Relaxed crystal structures

CuCl2 (C2/m), relaxed in PBE:
{"group": "C2/m", "cell": {"a": 7.907, "b": 3.301, "c": 7.959, "beta": 125.96}, "sites": [["Cu", "2a", 0, 0, 0], ["Cl", "4i", 0.2781, 0, 0.7882]]}

RbCuCl3 (Pbcn), relaxed in PBE:
{"group": "Pbcn", "cell": {"a": 7.173, "b": 11.897, "c": 6.681}, "sites": [["Cu", "4a", 0, 0, 0], ["Rb", "4c", 0, 0.3424, 0.25], ["Cl", "4c", 0, 0.8615, 0.25], ["Cl", "8d", 0.2399, 0.0892, 0.1579]]}

Cu2OCl2 (I41/amd), relaxed in PBE:
{"group": "I4_1/amd", "origin": 2, "cell": {"a": 6.208, "c": 9.933}, "sites": [["Cu", "8c", 0, 0, 0], ["O", "4a", 0, 0.75, 0.125], ["Cl", "8e", 0, 0.25, 0.1649]]}

Cu2CrCl5 (Cm), relaxed in PBE:
{"group": "Cm", "cell": {"a": 12.464, "b": 3.642, "c": 9.077, "beta": 122.41}, "sites": [["Cr", "2a", 0, 0, 0], ["Cl", "2a", 0.5799, 0, 0.917], ["Cl", "2a", 0.4101, 0, 0.0828], ["Cl", "2a", 0.1935, 0, 0.2832], ["Cl", "2a", 0.8106, 0, 0.716], ["Cl", "2a", 0.0006, 0, 0.5], ["Cu", "2a", 0.1982, 0, 0.5409], ["Cu", "2a", 0.3976, 0, 0.3281]]}

KCuCl3 (P21/c), relaxed in PBE:
{"group": "P2_1/c", "cell": {"a": 4.646, "b": 13.869, "c": 9.409, "beta": 108.89}, "sites": [["K", "4e", 0.7512, 0.1643, 0.5801], ["Cu", "4e", 0.2763, 0.0546, 0.1489], ["Cl", "4e", 0.3453, 0.2076, 0.2322], ["Cl", "4e", 0.6772, 0.9959, 0.3333], ["Cl", "4e", 0.846, 0.0976, 0.954]]}

CuCrCl3 (R-3c), relaxed in PBE:
{"group": "R-3c", "cell": {"a": 6.315, "c": 17.832}, "sites": [["Cu", "6a", 0, 0, 0.25], ["Cr", "6b", 0, 0, 0], ["Cl", "18e", 0.3569, 0, 0.25]]}

AgCu2CrCl6 (R-3), relaxed in PBE:
{"group": "R-3", "cell": {"a": 6.417, "c": 18.312}, "sites": [["Cr", "3a", 0, 0, 0], ["Ag", "3b", 0, 0, 0.5], ["Cu", "6c", 0, 0, 0.2629], ["Cl", "18f", 0.3033, 0.3014, 0.0766]]}

CuCrOCl2 (C2/c), relaxed in PBE:
{"group": "I2/a", "cell": {"a": 7.075, "b": 6.683, "c": 7.541, "beta": 98.25}, "sites": [["Cr", "4a", 0, 0, 0], ["Cu", "4e", 0.25, 0.3683, 0], ["O", "4e", 0.25, 0.0815, 0], ["Cl", "8f", 0.9299, 0.0914, 0.6904]]}

NaCu2CrCl6 (R-3), relaxed in PBE:
{"group": "R-3", "cell": {"a": 6.457, "c": 18.843}, "sites": [["Cr", "3a", 0, 0, 0], ["Na", "3b", 0, 0, 0.5], ["Cu", "6c", 0, 0, 0.2654], ["Cl", "18f", 0.3036, 0.2961, 0.0744]]}

CsCuCl3 (Pbcn), relaxed in PBE:
{"group": "Pbcn", "cell": {"a": 7.478, "b": 12.42, "c": 6.607}, "sites": [["Cu", "4a", 0, 0, 0], ["Cs", "4c", 0, 0.3397, 0.25], ["Cl", "4c", 0, 0.8648, 0.25], ["Cl", "8d", 0.2295, 0.0846, 0.1656]]}

Cu2MnVCl6 (R-3), relaxed in PBE:
{"group": "R-3", "cell": {"a": 6.346, "c": 17.683}, "sites": [["V", "3a", 0, 0, 0], ["Mn", "3b", 0, 0, 0.5], ["Cu", "6c", 0, 0, 0.2514], ["Cl", "18f", 0.3093, 0.3274, 0.0824]]}

KCu2CrCl6 (R-3), relaxed in PBE:
{"group": "R-3", "cell": {"a": 6.598, "c": 20.659}, "sites": [["Cr", "3a", 0, 0, 0], ["K", "3b", 0, 0, 0.5], ["Cu", "6c", 0, 0, 0.2749], ["Cl", "18f", 0.3056, 0.2795, 0.0677]]}
